Relaxed crystal structures

Ba(BrO3)2·H2O (C2/c), relaxed in r2SCAN:
{"group": "C2/c", "cell": {"a": 12.875, "b": 7.938, "c": 9.063, "beta": 131.66}, "sites": [["Ba", "4e", 0, 0.1404, 0.25], ["H", "8f", 0.0374, 0.2703, 0.8631], ["Br", "8f", 0.1909, 0.4717, 0.6916], ["O", "4e", 0, 0.8003, 0.25], ["O", "8f", 0.1011, 0.3484, 0.105], ["O", "8f", 0.1458, 0.0314, 0.632], ["O", "8f", 0.1889, 0.408, 0.5148]]}

Ba(BrO3)2 (C2/c), relaxed in r2SCAN:
{"group": "C2/c", "cell": {"a": 12.345, "b": 7.997, "c": 8.578, "beta": 129.45}, "sites": [["Ba", "4e", 0, 0.1473, 0.25], ["Br", "8f", 0.1907, 0.4865, 0.6863], ["O", "8f", 0.0972, 0.3399, 0.0865], ["O", "8f", 0.1437, 0.0524, 0.6505], ["O", "8f", 0.1897, 0.4055, 0.5062]]}

Ba(BrO3)Br (Pnma), relaxed in r2SCAN:
{"group": "Pnma", "cell": {"a": 12.003, "b": 5.61, "c": 7.341}, "sites": [["Ba", "4c", 0.1958, 0.25, 0.8971], ["Br", "4c", 0.4, 0.75, -0.0797], ["Br", "4c", 0.0845, 0.75, 0.1059], ["O", "4c", 0.2907, 0.75, 0.7798], ["O", "8d", 0.3734, 0.5194, 0.0562]]}

Ba(BrO3)Br (Cmc21), relaxed in r2SCAN:
{"group": "Cmc2_1", "cell": {"a": 5.378, "b": 15.52, "c": 7.229}, "sites": [["Ba", "4a", 0, 0.2159, 0.897], ["Br", "4a", 0, 0.8722, 0.9291], ["Br", "4a", 0, 0.615, 0.0894], ["O", "4a", 0, 0.7876, 0.7857], ["O", "8b", 0.2611, 0.3521, 0.067]]}

Ba(BrO3)Br (R3m), relaxed in r2SCAN:
{"group": "R3m", "cell": {"a": 6.188, "c": 12.365}, "sites": [["Ba", "3a", 0, 0, 0], ["Br", "3a", 0, 0, 0.7503], ["Br", "3a", 0, 0, 0.275], ["O", "9b", 0.1403, 0.8597, 0.2187]]}

Ba(BrO3)Br (Cmc21), relaxed in r2SCAN:
{"group": "Cmc2_1", "cell": {"a": 5.367, "b": 9.639, "c": 10.801}, "sites": [["Ba", "4a", 0, 0.2947, 0], ["Br", "4a", 0, 0.2928, 0.3094], ["Br", "4a", 0, -0.0289, 0.1516], ["O", "4a", 0, 0.8078, 0.1036], ["O", "8b", 0.2396, 0.0402, 0.0758]]}

Ba(OH)2 (P-3m1), relaxed in r2SCAN:
{"group": "P-3m1", "cell": {"a": 4.177, "c": 5.059}, "sites": [["Ba", "1a", 0, 0, 0], ["O", "2d", "1/3", "2/3", 0.2451], ["H", "2d", "1/3", "2/3", 0.4355]]}

H2O (I41/amd), relaxed in r2SCAN:
{"group": "I4_1/amd", "origin": 2, "cell": {"a": 4.711, "c": 6.834}, "sites": [["O", "8e", 0, 0.25, 0.1083], ["H", "16h", 0, 0.4151, 0.1949]]}
